Relaxed structures from a DFT study of Hf on Ge's site at the I3 (T2) stacking fault on (0001) in Ge (P63/mmc)

They can include metastable forms, forms that only their symmetry keeps from distorting, and reference structures, such as a clean host or a free molecule. Many lattices were held, and may come from another functional. Learned potentials proposed many of the starting structures, and made any amorphous part.

A periodic cell with the fault and a point defect at one site (191 Ge and 1 Hf atoms), relaxed in r2SCAN:
192
Lattice="11.9986 -6.9274 0 0 13.8548 0 0 0 26.3789" pbc="T T T"
Ge 5.999 -3.463 0.021
Ge 10 -3.463 0.022
Ge 0 0 0.021
Ge 4 0 0.022
Ge 7.999 0 0.022
Ge 2 3.464 0.022
Ge 6 3.464 0.021
Ge 9.998 3.465 0.022
Ge 0 6.927 0.021
Ge 4 6.928 0.022
Ge 7.999 6.927 0.022
Ge 2.001 10.392 0.022
Ge 5.999 -3.462 2.489
Ge 10.001 -3.463 2.489
Ge 0 0 2.492
Ge 4 0.001 2.492
Ge 8 0 2.492
Ge 2 3.464 2.492
Ge 6 3.464 2.492
Ge 9.998 3.465 2.489
Ge 0.001 6.927 2.489
Ge 4 6.929 2.492
Ge 7.999 6.926 2.489
Ge 2.001 10.393 2.489
Ge 9.996 -5.772 3.316
Ge 3.999 -2.309 3.322
Ge 7.999 -2.312 3.316
Ge 1.999 1.154 3.322
Ge 5.999 1.154 3.322
Ge 10.001 1.156 3.316
Ge 0 4.618 3.321
Ge 3.999 4.618 3.322
Ge 7.998 4.618 3.322
Ge 1.997 8.084 3.316
Ge 6.001 8.083 3.316
Ge -0.001 11.543 3.316
Ge 3.999 -2.309 5.792
Ge 8.001 -2.316 5.784
Ge 1.997 1.153 5.793
Ge 6.002 1.153 5.793
Ge 10.005 1.156 5.784
Ge 0 4.618 5.792
Ge 3.999 4.621 5.793
Ge 7.999 4.618 5.792
Ge 11.996 4.611 5.784
Ge 1.995 8.088 5.784
Ge 6.004 8.087 5.784
Ge 9.992 8.083 5.784
Ge 6.001 -3.461 6.622
Ge 10.001 -3.465 6.622
Ge 4 0 6.624
Ge 8.012 -0.007 6.601
Ge 2 3.465 6.624
Ge 6.001 3.465 6.623
Ge 9.998 3.462 6.623
Ge 0.003 6.928 6.622
Ge 4 6.942 6.601
Ge 7.997 6.928 6.623
Ge 11.987 6.921 6.601
Ge 2 10.394 6.623
Ge 6.001 -3.462 9.096
Ge 10 -3.466 9.097
Ge 4 -0.002 9.097
Ge 8.022 -0.013 9.064
Ge 1.998 3.465 9.097
Ge 6.002 3.465 9.096
Ge 9.999 3.462 9.097
Ge 0.003 6.928 9.096
Ge 7.997 6.928 9.097
Ge 11.977 6.915 9.064
Ge 4 6.953 9.064
Ge 1.999 10.393 9.097
Ge 8.001 -2.311 9.924
Ge 1.969 1.137 9.885
Ge 6.029 1.137 9.885
Ge 10.001 1.153 9.924
Ge -0.001 4.619 9.927
Ge 8 4.619 9.927
Ge 11.996 4.617 9.924
Ge 3.999 4.653 9.885
Ge 1.999 8.085 9.924
Ge 5.999 8.085 9.924
Ge 9.996 8.08 9.924
Ge 3.999 11.544 9.927
Ge 1.892 1.092 12.323
Ge 6.106 1.093 12.323
Ge 4 4.741 12.322
Ge 4 -2.305 12.381
Ge 8.02 -2.33 12.378
Ge 10.025 1.145 12.379
Ge 0.004 4.617 12.381
Ge 7.998 4.617 12.381
Ge 11.978 4.599 12.379
Ge 1.993 8.11 12.378
Ge 6.004 8.109 12.379
Ge 9.972 8.074 12.378
Ge 7.999 -4.619 13.216
Ge 11.959 -4.626 13.208
Ge 6.026 -1.186 13.207
Ge 10.003 -1.158 13.21
Hf 3.999 2.309 13.241
Ge 8.038 2.302 13.208
Ge 1.987 5.811 13.207
Ge 6.013 5.809 13.208
Ge 9.995 5.771 13.21
Ge 0 9.236 13.216
Ge 3.999 9.242 13.21
Ge 1.974 12.669 13.208
Ge 7.999 -4.618 15.69
Ge 6.005 -1.154 15.688
Ge 10 -1.156 15.686
Ge -0.001 2.303 15.689
Ge 8.001 2.304 15.688
Ge 2.004 5.776 15.689
Ge 5.996 5.776 15.688
Ge 9.997 5.772 15.687
Ge 0 9.236 15.691
Ge 4 9.238 15.686
Ge 1.994 12.701 15.689
Ge 4 2.309 15.831
Ge 4 -2.307 16.51
Ge 8.003 -2.309 16.518
Ge 10.001 1.153 16.517
Ge 0.003 4.617 16.51
Ge 7.998 4.617 16.51
Ge 11.997 4.619 16.518
Ge 2.002 8.084 16.518
Ge 5.999 8.084 16.518
Ge 9.999 8.08 16.518
Ge 1.979 1.142 16.562
Ge 6.023 1.141 16.561
Ge 4 4.645 16.561
Ge 3.998 -2.308 18.966
Ge 8.001 -2.311 18.971
Ge 1.98 1.143 19.004
Ge 6.018 1.142 19.004
Ge 10 1.151 18.971
Ge 0 4.616 18.965
Ge 3.998 4.64 19.004
Ge 7.996 4.616 18.966
Ge 11.994 4.617 18.972
Ge 2 8.084 18.971
Ge 5.997 8.084 18.971
Ge 9.995 8.078 18.971
Ge 6 -3.461 19.795
Ge 10.001 -3.466 19.795
Ge 3.999 -0.002 19.801
Ge 8.014 -0.009 19.818
Ge 1.998 3.464 19.801
Ge 6 3.464 19.8
Ge 9.996 3.461 19.795
Ge 0.003 6.926 19.794
Ge 3.999 6.944 19.818
Ge 7.996 6.926 19.795
Ge 11.983 6.918 19.818
Ge 1.999 10.394 19.795
Ge 6 -3.462 22.269
Ge 10 -3.465 22.269
Ge 4 -0.002 22.273
Ge 8.007 -0.004 22.285
Ge 1.999 3.465 22.273
Ge 6.001 3.465 22.272
Ge 9.998 3.463 22.269
Ge 0.002 6.927 22.269
Ge 4 6.936 22.285
Ge 7.998 6.927 22.269
Ge 11.992 6.923 22.284
Ge 2 10.393 22.269
Ge 3.999 -2.31 23.101
Ge 8 -2.314 23.104
Ge 1.998 1.153 23.1
Ge 6 1.153 23.1
Ge 10.003 1.155 23.104
Ge -0.001 4.618 23.101
Ge 3.999 4.62 23.101
Ge 7.999 4.618 23.101
Ge 11.996 4.614 23.105
Ge 1.996 8.085 23.104
Ge 6.002 8.085 23.105
Ge 9.994 8.082 23.104
Ge 9.997 -5.772 25.573
Ge 3.999 -2.309 25.57
Ge 7.999 -2.311 25.573
Ge 1.999 1.155 25.571
Ge 5.999 1.154 25.571
Ge 9.999 1.155 25.573
Ge -0.001 4.618 25.57
Ge 3.999 4.618 25.571
Ge 7.999 4.618 25.57
Ge 1.998 8.083 25.573
Ge 6 8.082 25.573
Ge -0.001 11.544 25.573

A periodic cell with the fault and a point defect at one site (191 Ge and 1 Hf atoms), relaxed in r2SCAN:
192
Lattice="11.9986 -6.9274 0 0 13.8548 0 0 0 26.3789" pbc="T T T"
Ge 6.001 -3.464 0.02
Ge 10 -3.464 0.017
Ge 0.002 0 0.019
Ge 4.001 0 0.02
Ge 8.001 0 0.02
Ge 2.002 3.464 0.02
Ge 6.001 3.464 0.016
Ge 10 3.464 0.02
Ge 0.002 6.927 0.02
Ge 4.001 6.927 0.02
Ge 8.001 6.927 0.02
Ge 2.001 10.391 0.017
Ge 6.002 -3.464 2.489
Ge 9.998 -3.463 2.485
Ge 0.001 0 2.49
Ge 4.001 0 2.491
Ge 8.002 -0.001 2.49
Ge 2.001 3.464 2.491
Ge 6.002 3.465 2.485
Ge 9.999 3.463 2.489
Ge 0.001 6.929 2.489
Ge 4.001 6.929 2.489
Ge 7.999 6.927 2.49
Ge 2.001 10.389 2.485
Ge 9.996 -5.771 3.314
Ge 7.999 -2.31 3.321
Ge 11.996 -2.308 3.314
Ge 2 1.154 3.322
Ge 6.002 1.156 3.314
Ge 9.999 1.154 3.322
Ge 4.003 4.619 3.314
Ge 8 4.618 3.321
Ge 2 8.081 3.321
Ge 6 8.081 3.322
Ge 0.001 11.542 3.314
Ge 3.999 11.542 3.314
Ge 7.999 -2.31 5.792
Ge 11.991 -2.304 5.782
Ge 1.999 1.154 5.794
Ge 6.007 1.157 5.782
Ge 9.998 1.154 5.793
Ge 4.006 4.623 5.782
Ge 7.999 4.618 5.792
Ge 11.997 4.609 5.782
Ge 2 8.082 5.792
Ge 5.999 8.081 5.793
Ge 9.99 8.085 5.782
Ge 4 11.536 5.782
Ge 6.001 -3.464 6.623
Ge 9.999 -3.464 6.623
Ge 4.013 -0.008 6.595
Ge 8.001 -0.001 6.624
Ge 2 3.479 6.595
Ge 6 3.464 6.622
Ge 9.998 3.463 6.623
Ge 0.001 6.929 6.623
Ge 4 6.929 6.624
Ge 7.999 6.927 6.624
Ge 11.986 6.92 6.595
Ge 2 10.391 6.623
Ge 5.997 -3.463 9.097
Ge 9.996 -3.463 9.098
Ge 4.011 -0.007 9.061
Ge 7.998 0.001 9.098
Ge 1.999 3.478 9.061
Ge 6.001 3.465 9.097
Ge 10.001 3.465 9.098
Ge 0 6.925 9.097
Ge 4 6.925 9.098
Ge 8.001 6.928 9.098
Ge 11.987 6.921 9.061
Ge 1.999 10.388 9.098
Ge 1.999 1.154 9.828
Ge 10 -5.772 9.924
Ge 7.995 -2.308 9.927
Ge 11.997 -2.312 9.923
Ge 5.996 1.155 9.923
Ge 9.998 1.154 9.921
Ge 3.999 4.615 9.923
Ge 8 4.618 9.927
Ge 1.999 8.079 9.927
Ge 5.999 8.081 9.921
Ge 0.001 11.546 9.923
Ge 3.996 11.546 9.923
Ge 7.994 -2.307 12.382
Ge 11.969 -2.269 12.381
Hf 2 1.155 12.437
Ge 6.046 1.159 12.381
Ge 9.998 1.155 12.371
Ge 8.002 4.62 12.381
Ge 11.978 4.574 12.381
Ge 4.027 4.657 12.381
Ge 2 8.077 12.381
Ge 5.999 8.081 12.371
Ge 9.951 8.086 12.382
Ge 4.019 11.5 12.381
Ge 5.995 -1.154 13.212
Ge 9.975 -1.13 13.21
Ge 8.03 2.316 13.21
Ge 11.989 2.278 13.21
Ge 1.998 5.769 13.212
Ge 6.021 5.796 13.21
Ge 10 5.773 13.212
Ge 4.01 9.204 13.21
Ge 7.967 9.243 13.21
Ge 11.866 -4.542 13.266
Ge 4.133 2.386 13.266
Ge 1.999 12.546 13.266
Ge 11.963 -4.598 15.722
Ge 5.999 -1.154 15.69
Ge 9.995 -1.151 15.687
Ge 4.035 2.329 15.722
Ge 8.004 2.31 15.687
Ge 11.997 2.303 15.687
Ge 2 5.772 15.69
Ge 6.003 5.776 15.687
Ge 10 5.773 15.69
Ge 4.001 9.231 15.687
Ge 7.994 9.237 15.687
Ge 2 12.659 15.722
Ge 8 -2.309 16.517
Ge 11.996 -2.292 16.534
Ge 6.017 1.149 16.534
Ge 2 1.155 16.483
Ge 10 1.155 16.519
Ge 4.004 4.636 16.534
Ge 8.001 4.618 16.517
Ge 11.986 4.607 16.533
Ge 2.001 8.082 16.517
Ge 6 8.081 16.519
Ge 9.983 8.076 16.534
Ge 4.014 11.534 16.534
Ge 2 1.154 18.946
Ge 8 -2.31 18.97
Ge 6.006 1.15 18.981
Ge 9.999 1.154 18.971
Ge -0.001 4.625 18.981
Ge 4 4.625 18.981
Ge 7.999 4.617 18.97
Ge 11.992 4.613 18.981
Ge 2 8.082 18.97
Ge 5.999 8.081 18.972
Ge 9.992 8.078 18.981
Ge 4.006 11.541 18.981
Ge 6.006 -3.467 19.803
Ge 9.999 -3.464 19.798
Ge 0.004 0.001 19.79
Ge 3.997 0.001 19.791
Ge 8.005 -0.004 19.804
Ge 2.001 3.46 19.791
Ge 6.001 3.464 19.797
Ge 9.994 3.46 19.803
Ge 0.001 6.933 19.803
Ge 4 6.933 19.804
Ge 7.995 6.923 19.803
Ge 2 10.39 19.798
Ge 6.004 -3.465 22.273
Ge 10.001 -3.463 22.27
Ge 0.003 0.001 22.264
Ge 4.001 0 22.265
Ge 8.004 -0.002 22.274
Ge 2.002 3.463 22.265
Ge 6.002 3.464 22.27
Ge 9.998 3.462 22.274
Ge 0.002 6.93 22.273
Ge 4.001 6.93 22.274
Ge 7.999 6.926 22.274
Ge 2.002 10.391 22.27
Ge 10 -5.774 23.097
Ge 4.001 -2.309 23.098
Ge 8.001 -2.31 23.102
Ge 2.001 1.154 23.098
Ge 6 1.153 23.098
Ge 10 1.154 23.104
Ge 0.002 4.618 23.097
Ge 3.999 4.618 23.097
Ge 7.999 4.617 23.102
Ge 2.001 8.083 23.102
Ge 6.001 8.081 23.104
Ge 0 11.546 23.097
Ge 10 -5.774 25.568
Ge 4.001 -2.309 25.568
Ge 8 -2.31 25.57
Ge 2.001 1.154 25.568
Ge 6 1.153 25.568
Ge 9.999 1.154 25.572
Ge 0.001 4.618 25.568
Ge 4 4.618 25.568
Ge 8 4.618 25.57
Ge 2.001 8.081 25.57
Ge 6 8.081 25.572
Ge 0 11.545 25.568

A periodic cell with the fault and a point defect at one site (191 Ge and 1 Hf atoms), relaxed in r2SCAN:
192
Lattice="11.9986 -6.9274 0 0 13.8548 0 0 0 26.3789" pbc="T T T"
Ge 6.002 -3.464 0.017
Ge 9.999 -3.463 0.015
Ge 0.002 0.001 0.024
Ge 3.999 0.001 0.025
Ge 8.002 -0.001 0.017
Ge 2.001 3.463 0.025
Ge 6.001 3.464 0.014
Ge 9.998 3.463 0.017
Ge 0.001 6.929 0.017
Ge 4.001 6.929 0.017
Ge 7.999 6.927 0.017
Ge 2.001 10.39 0.015
Ge 6.004 -3.466 2.486
Ge 9.996 -3.461 2.482
Ge 0.003 0.001 2.497
Ge 3.998 0.002 2.497
Ge 8.004 -0.001 2.486
Ge 2.001 3.461 2.497
Ge 6.005 3.467 2.482
Ge 9.997 3.461 2.486
Ge 0 6.932 2.486
Ge 4.001 6.931 2.486
Ge 7.996 6.926 2.486
Ge 2.001 10.386 2.482
Ge 9.993 -5.77 3.309
Ge 7.998 -2.309 3.321
Ge 11.993 -2.305 3.309
Ge 2 1.154 3.345
Ge 6.006 1.158 3.309
Ge 9.999 1.154 3.321
Ge 4.006 4.622 3.309
Ge 8.001 4.619 3.321
Ge 2 8.08 3.321
Ge 5.999 8.082 3.321
Ge 0 11.538 3.309
Ge 4 11.538 3.309
Ge 7.999 -2.309 5.793
Ge 11.985 -2.299 5.775
Ge 2 1.154 5.828
Ge 6.016 1.161 5.775
Ge 9.999 1.154 5.792
Ge 4.013 4.629 5.775
Ge 8 4.618 5.793
Ge 11.996 4.6 5.775
Ge 2 8.081 5.793
Ge 5.999 8.081 5.792
Ge 9.983 8.088 5.776
Ge 4.002 11.528 5.775
Ge 6.004 -3.467 6.626
Ge 10 -3.463 6.624
Ge 4.037 -0.021 6.593
Ge 8.005 0 6.627
Ge 2.001 3.505 6.593
Ge 6.001 3.464 6.623
Ge 9.997 3.461 6.627
Ge 0 6.932 6.626
Ge 4.002 6.932 6.627
Ge 7.996 6.927 6.627
Ge 11.964 6.907 6.593
Ge 2.001 10.391 6.623
Ge 4.132 -0.076 9.045
Ge 2 3.615 9.045
Ge 11.866 6.85 9.045
Ge 10.003 -3.465 9.099
Ge 8.031 -0.008 9.101
Ge 11.989 0.031 9.1
Ge 9.977 3.44 9.101
Ge 5.998 3.463 9.098
Ge 7.968 6.92 9.1
Ge 4.009 6.958 9.101
Ge 2.001 10.394 9.099
Ge 6.022 10.366 9.1
Ge 8.004 -2.312 9.928
Ge 11.979 -2.264 9.928
Hf 1.999 1.154 9.876
Ge 6.047 1.15 9.928
Ge 9.999 1.154 9.938
Ge 7.996 4.616 9.929
Ge 11.971 4.579 9.929
Ge 4.02 4.661 9.928
Ge 2 8.087 9.928
Ge 5.999 8.082 9.938
Ge 9.951 8.077 9.928
Ge 4.028 11.506 9.928
Ge 10 -5.774 12.386
Ge 4 -2.307 12.385
Ge 8.002 -2.311 12.382
Ge 5.998 1.153 12.385
Ge 9.999 1.154 12.388
Ge 0.002 4.617 12.385
Ge 3.998 4.617 12.385
Ge 7.997 4.617 12.382
Ge 2 8.085 12.382
Ge 5.999 8.082 12.388
Ge 0 11.547 12.386
Ge 2 1.155 12.485
Ge 11.986 -4.611 13.249
Ge 6.001 -1.156 13.211
Ge 10 -1.156 13.212
Ge 4.012 2.316 13.249
Ge 7.997 2.307 13.211
Ge 11.997 2.31 13.212
Ge 2 5.775 13.211
Ge 5.997 5.771 13.211
Ge 9.996 5.771 13.211
Ge 3.999 9.238 13.212
Ge 8 9.235 13.212
Ge 1.999 12.685 13.248
Ge 7.998 -4.618 15.689
Ge 11.986 -4.611 15.717
Ge 6 -1.155 15.689
Ge 9.998 -1.154 15.689
Ge 4.013 2.316 15.717
Ge 8.001 2.309 15.689
Ge 2 5.773 15.689
Ge 6.001 5.773 15.689
Ge 9.999 5.772 15.689
Ge 0 9.235 15.689
Ge 4 9.235 15.689
Ge 2 12.685 15.717
Ge 4.007 -2.314 16.526
Ge 8 -2.309 16.516
Ge 2.001 1.155 16.515
Ge 6.009 1.151 16.526
Ge 10 1.155 16.516
Ge 0 4.627 16.526
Ge 4.002 4.627 16.526
Ge 8 4.618 16.516
Ge 11.993 4.613 16.526
Ge 2.001 8.082 16.516
Ge 6 8.082 16.516
Ge 9.992 8.079 16.526
Ge 4.003 -2.311 18.975
Ge 7.999 -2.31 18.968
Ge 2 1.154 18.966
Ge 6.002 1.152 18.975
Ge 9.998 1.154 18.968
Ge 0 4.621 18.975
Ge 3.999 4.622 18.975
Ge 7.998 4.617 18.968
Ge 11.995 4.616 18.975
Ge 2 8.082 18.968
Ge 5.999 8.081 18.968
Ge 9.995 8.079 18.975
Ge 6.002 -3.465 19.797
Ge 9.999 -3.464 19.795
Ge 0.001 0 19.795
Ge 3.999 0 19.796
Ge 8.002 -0.002 19.798
Ge 2 3.463 19.796
Ge 5.999 3.463 19.795
Ge 9.996 3.462 19.798
Ge 0.001 6.93 19.797
Ge 4 6.93 19.798
Ge 7.997 6.925 19.798
Ge 2 10.391 19.795
Ge 6.001 -3.464 22.269
Ge 10.001 -3.464 22.269
Ge 0.002 0.001 22.268
Ge 4 0.001 22.268
Ge 8.001 0 22.269
Ge 2.001 3.463 22.268
Ge 6 3.464 22.269
Ge 9.999 3.464 22.269
Ge 0.001 6.929 22.269
Ge 4.001 6.929 22.269
Ge 7.999 6.927 22.269
Ge 2.001 10.393 22.269
Ge 9.999 -5.774 23.098
Ge 4 -2.309 23.098
Ge 8 -2.31 23.097
Ge 2 1.154 23.1
Ge 5.999 1.153 23.099
Ge 9.999 1.154 23.098
Ge 0.001 4.618 23.098
Ge 3.999 4.618 23.099
Ge 7.998 4.617 23.097
Ge 2 8.083 23.097
Ge 5.999 8.082 23.098
Ge -0.001 11.546 23.098
Ge 9.999 -5.774 25.569
Ge 4 -2.308 25.569
Ge 7.999 -2.309 25.565
Ge 2 1.154 25.571
Ge 5.999 1.153 25.569
Ge 9.999 1.154 25.566
Ge 0.002 4.618 25.569
Ge 3.998 4.618 25.569
Ge 7.999 4.618 25.565
Ge 2 8.082 25.565
Ge 6 8.082 25.566
Ge -0.001 11.547 25.569

A periodic cell with the fault and a point defect at one site (191 Ge and 1 Hf atoms), relaxed in r2SCAN:
192
Lattice="11.9986 -6.9274 0 0 13.8548 0 0 0 26.3789" pbc="T T T"
Ge 6.001 -3.463 0.02
Ge 10.001 -3.459 0.009
Ge 0.002 0 0.018
Ge 4.005 -0.003 0.009
Ge 8.001 0.001 0.018
Ge 2 3.469 0.009
Ge 6.001 3.464 0.02
Ge 9.996 3.463 0.009
Ge 0.002 6.928 0.02
Ge 4.001 6.928 0.018
Ge 7.997 6.925 0.009
Ge 2.006 10.39 0.009
Ge 6 -3.462 2.492
Ge 9.999 -3.452 2.476
Ge 0.002 0.001 2.489
Ge 4.012 -0.003 2.476
Ge 8.001 0.001 2.489
Ge 2.004 3.475 2.476
Ge 6.004 3.466 2.492
Ge 9.993 3.457 2.476
Ge 0.002 6.926 2.492
Ge 4.002 6.928 2.489
Ge 7.991 6.924 2.476
Ge 2.011 10.385 2.476
Ge 9.984 -5.763 3.284
Ge 3.999 -2.308 3.322
Ge 7.999 -2.308 3.32
Ge 2.018 1.164 3.284
Ge 6.003 1.156 3.32
Ge 9.999 1.152 3.32
Ge 0.001 4.616 3.322
Ge 4.003 4.62 3.32
Ge 8.003 4.62 3.322
Ge 2.001 8.08 3.32
Ge 5.998 8.083 3.32
Ge 0.001 11.526 3.284
Ge 9.978 -5.76 5.747
Ge 2.021 1.167 5.747
Ge 0.001 11.521 5.746
Ge 3.998 -2.308 5.798
Ge 7.999 -2.308 5.792
Ge 6.002 1.155 5.792
Ge 9.999 1.153 5.792
Ge 0.001 4.616 5.798
Ge 4.001 4.619 5.792
Ge 8.003 4.62 5.797
Ge 2.001 8.081 5.793
Ge 5.998 8.082 5.793
Ge 0.001 0 6.49
Ge 6 -3.463 6.624
Ge 9.996 -3.465 6.624
Ge 4.002 0.006 6.624
Ge 8.001 0 6.626
Ge 2.006 3.462 6.624
Ge 6.003 3.465 6.624
Ge 10.005 3.461 6.624
Ge 0.002 6.927 6.624
Ge 4.001 6.928 6.626
Ge 8.001 6.933 6.624
Ge 1.998 10.389 6.624
Ge 5.995 -3.46 9.098
Ge 9.973 -3.432 9.102
Hf 0.002 0.001 9.076
Ge 4.04 0.007 9.102
Ge 8 0.001 9.097
Ge 9.985 3.427 9.101
Ge 2.026 3.495 9.102
Ge 6.003 3.466 9.098
Ge 0.001 6.922 9.098
Ge 4.001 6.928 9.097
Ge 7.961 6.934 9.101
Ge 2.014 10.352 9.102
Ge 3.997 -2.308 9.928
Ge 7.979 -2.289 9.932
Ge 9.995 1.128 9.931
Ge 6.026 1.163 9.932
Ge -0.001 4.615 9.928
Ge 4.02 4.637 9.932
Ge 8.001 4.619 9.928
Ge 2.007 8.054 9.932
Ge 5.975 8.091 9.931
Ge 9.891 -5.71 9.986
Ge 2.11 1.218 9.987
Ge 0 11.42 9.987
Ge 9.968 -5.755 12.425
Ge 4 -2.31 12.382
Ge 7.996 -2.307 12.386
Ge 2.03 1.173 12.425
Ge 6.002 1.156 12.386
Ge 9.999 1.152 12.386
Ge 0 4.62 12.382
Ge 4.002 4.62 12.386
Ge 7.998 4.618 12.382
Ge 2 8.079 12.386
Ge 5.997 8.084 12.386
Ge 0 11.51 12.425
Ge 7.975 -4.605 13.247
Ge 2.001 -1.156 13.212
Ge 5.997 -1.153 13.213
Ge 9.996 -1.157 13.213
Ge -0.001 2.311 13.212
Ge 4.021 2.322 13.248
Ge 8 2.308 13.213
Ge 2 5.77 13.213
Ge 5.999 5.775 13.213
Ge 9.996 5.771 13.212
Ge -0.001 9.209 13.247
Ge 3.996 9.236 13.213
Ge 7.985 -4.611 15.714
Ge 11.997 -4.618 15.688
Ge 1.999 -1.155 15.688
Ge 5.996 -1.153 15.691
Ge 9.997 -1.157 15.691
Ge 4.011 2.316 15.714
Ge 8 2.309 15.691
Ge 1.999 5.77 15.691
Ge 6 5.774 15.691
Ge 9.997 5.772 15.688
Ge -0.001 9.222 15.714
Ge 3.996 9.237 15.691
Ge 9.996 -5.771 16.514
Ge 3.998 -2.309 16.518
Ge 7.996 -2.301 16.526
Ge 9.993 1.149 16.526
Ge 2.002 1.156 16.514
Ge 6.007 1.153 16.526
Ge -0.001 4.617 16.518
Ge 4.001 4.626 16.526
Ge 7.999 4.619 16.517
Ge 2.005 8.076 16.526
Ge 5.991 8.08 16.526
Ge 0 11.543 16.515
Ge 7.997 -2.306 18.974
Ge 11.997 -2.31 18.969
Ge 1.998 1.154 18.966
Ge 6.001 1.152 18.974
Ge 9.994 1.152 18.974
Ge 3.998 4.622 18.974
Ge 7.997 4.617 18.969
Ge 11.997 4.618 18.966
Ge 2.001 8.079 18.974
Ge 5.994 8.079 18.974
Ge 9.997 8.081 18.966
Ge 3.998 11.545 18.969
Ge 5.999 -3.464 19.793
Ge 9.998 -3.465 19.794
Ge -0.001 0 19.792
Ge 3.998 0 19.794
Ge 7.998 0 19.805
Ge 1.999 3.463 19.794
Ge 5.998 3.463 19.793
Ge 9.999 3.463 19.793
Ge -0.001 6.927 19.793
Ge 3.999 6.927 19.805
Ge 7.998 6.928 19.794
Ge 1.998 10.391 19.794
Ge 6.001 -3.464 22.264
Ge 9.999 -3.463 22.266
Ge 0.001 0 22.265
Ge 4 0.001 22.266
Ge 8 0 22.273
Ge 2.001 3.464 22.266
Ge 5.999 3.464 22.264
Ge 10 3.464 22.266
Ge 0.001 6.929 22.264
Ge 4 6.928 22.273
Ge 8 6.928 22.266
Ge 2 10.391 22.266
Ge 9.999 -5.773 23.096
Ge 4.001 -2.31 23.091
Ge 7.998 -2.31 23.097
Ge 2 1.154 23.096
Ge 5.999 1.156 23.097
Ge 10 1.154 23.097
Ge 0 4.62 23.091
Ge 4 4.617 23.097
Ge 7.998 4.617 23.091
Ge 1.998 8.081 23.097
Ge 5.999 8.083 23.097
Ge 0 11.546 23.096
Ge 9.999 -5.773 25.567
Ge 4.003 -2.311 25.559
Ge 7.998 -2.309 25.566
Ge 2.001 1.155 25.567
Ge 6.002 1.156 25.566
Ge 10 1.152 25.566
Ge 0.001 4.622 25.559
Ge 4.002 4.619 25.566
Ge 7.997 4.616 25.559
Ge 2 8.08 25.566
Ge 5.998 8.084 25.566
Ge 0.001 11.545 25.567
